Relaxed structures from a DFT study of the gas-phase reaction MoH2Cp2 + cyclo[OSiH2OSiH2OSiH2OSiH2] → MoH(OSiH2OSiH2OSiH2OSiH3)Cp2; second reactant: a molecular model of a siloxane ring of four Si, surface modeled: silica

They can include metastable forms and fragments. Learned potentials proposed many of the starting structures.

A free molecule (10 C, 20 H, 1 Mo, 4 O and 4 Si atoms, singlet), relaxed in ωB97X-D3(BJ):
39
pbc="F F F"
Mo -1.236 -0.698 -0.01
C -1.213 0.259 2.081
H -0.99 1.305 2.275
C -2.497 -0.321 1.787
H -3.438 0.221 1.759
C -2.342 -1.736 1.636
H -3.128 -2.466 1.458
C -0.957 -2.027 1.859
H -0.495 -3.011 1.827
C -0.292 -0.811 2.142
H 0.782 -0.702 2.267
C -2.89 -1.061 -1.471
H -3.594 -1.886 -1.385
C -1.681 -1.063 -2.242
H -1.271 -1.907 -2.79
C -1.114 0.234 -2.177
H -0.146 0.515 -2.588
C -1.915 1.056 -1.356
H -1.742 2.104 -1.127
C -3.033 0.255 -0.931
H -3.882 0.616 -0.358
H -0.771 -2.236 -0.437
O 0.794 -0.365 -0.328
Si 1.65 -1.643 -0.8
H 1.161 -2.259 -2.065
H 1.774 -2.699 0.243
O 3.193 -1.121 -1.118
Si 3.692 0.397 -1.421
H 2.824 1.048 -2.435
H 5.092 0.344 -1.896
O 3.666 1.316 -0.062
Si 3.016 1.275 1.431
H 3.956 1.963 2.347
H 2.802 -0.118 1.882
O 1.597 2.088 1.467
Si 0.84 3.046 0.372
H -0.57 3.217 0.808
H 0.87 2.484 -0.997
H 1.486 4.386 0.353

The reactants' complex (10 C, 20 H, 1 Mo, 4 O and 4 Si atoms, singlet), relaxed in ωB97X-D3(BJ):
39
pbc="F F F"
Mo 1.543 -0.094 0.088
C 1.527 -2.237 0.976
H 1.212 -2.464 1.992
C 2.844 -1.885 0.571
H 3.721 -1.838 1.215
C 2.806 -1.67 -0.847
H 3.663 -1.436 -1.474
C 1.463 -1.871 -1.309
H 1.108 -1.829 -2.336
C 0.686 -2.225 -0.167
H -0.377 -2.447 -0.166
C 3.055 1.529 0.551
H 3.92 1.382 1.195
C 1.792 2.045 0.951
H 1.508 2.321 1.965
C 0.954 2.123 -0.191
H -0.074 2.473 -0.193
C 1.68 1.665 -1.329
H 1.322 1.656 -2.356
C 2.989 1.305 -0.864
H 3.81 0.959 -1.489
H -0.14 0.01 0
H 1.04 -0.053 1.683
O -2.882 0.187 1.824
Si -2.422 1.737 1.647
H -3.42 2.575 2.347
H -1.07 1.946 2.206
O -2.412 2.173 0.074
Si -2.684 1.709 -1.464
H -1.411 1.78 -2.217
H -3.7 2.611 -2.05
O -3.278 0.192 -1.526
Si -2.875 -1.385 -1.447
H -1.621 -1.621 -2.198
H -3.994 -2.162 -2.023
O -2.661 -1.862 0.096
Si -2.615 -1.41 1.664
H -1.298 -1.777 2.226
H -3.708 -2.112 2.374
